Relaxed point defects in CaZnAlNi3 (P-6m2)

Each is one defect in a periodic cell, named by the atoms that it adds and removes. Nearby atoms may have rearranged, and its site needn't be the most stable one. Unless it was free, the lattice is the bulk crystal's, which may come from another functional.

One interstitial He atom (Al9Ca9HeNi27Zn9), relaxed in r2SCAN with the lattice free:
55
Lattice="0 9.0548 0 7.8415 -4.5274 0 0 0 -11.2844" pbc="T T T"
Ca 5.228 -0.002 -11.268
Ca 2.614 4.525 -11.268
Ca 0 9.053 -11.013
Ni 6.525 -2.261 -9.405
Ni 2.623 0.004 -9.404
Ni 1.317 2.267 -9.405
Ni 3.92 2.261 -9.406
Ni 6.535 2.251 -9.404
Ni 0 4.526 -9.406
Ni 5.219 4.531 -9.404
Ni 1.306 6.778 -9.404
Ni 3.922 6.788 -9.406
Ca 5.228 -0.002 -7.528
Al 2.612 1.506 -7.526
Zn 0 3.01 -7.526
Zn 5.232 3.019 -7.526
Ca 2.614 4.525 -7.528
Al 0 6.036 -7.526
Al 5.23 6.033 -7.526
Zn 2.61 7.546 -7.526
Ca 0 9.052 -7.534
Ni 6.525 -2.26 -5.648
Ni 2.624 0.004 -5.648
Ni 1.317 2.267 -5.648
Ni 3.92 2.261 -5.646
Ni 6.535 2.25 -5.648
Ni 0 4.526 -5.646
Ni 5.218 4.531 -5.648
Ni 1.307 6.777 -5.648
Ni 3.922 6.788 -5.646
Ca 0 9.052 -4.055
Ca 5.228 -0.003 -3.787
Al 2.61 1.504 -3.764
Zn 0 2.993 -3.759
Zn 5.248 3.027 -3.76
Ca 2.614 4.525 -3.787
Al 0 6.04 -3.764
Al 5.232 6.031 -3.764
Zn 2.594 7.555 -3.76
Ni 6.451 -2.151 -1.883
Ni 2.756 0.011 -1.883
Ni 6.476 2.131 -1.883
Ni 3.925 2.264 -1.884
Ni 1.39 2.377 -1.883
Ni 0 4.522 -1.884
Ni 5.086 4.538 -1.883
Ni 1.366 6.658 -1.883
Ni 3.917 6.791 -1.884
He 0 9.054 -1.892
Al 2.61 1.504 -0.004
Zn 0 2.994 -0.008
Zn 5.248 3.027 -0.008
Al 0 6.039 -0.003
Al 5.232 6.032 -0.004
Zn 2.594 7.555 -0.008
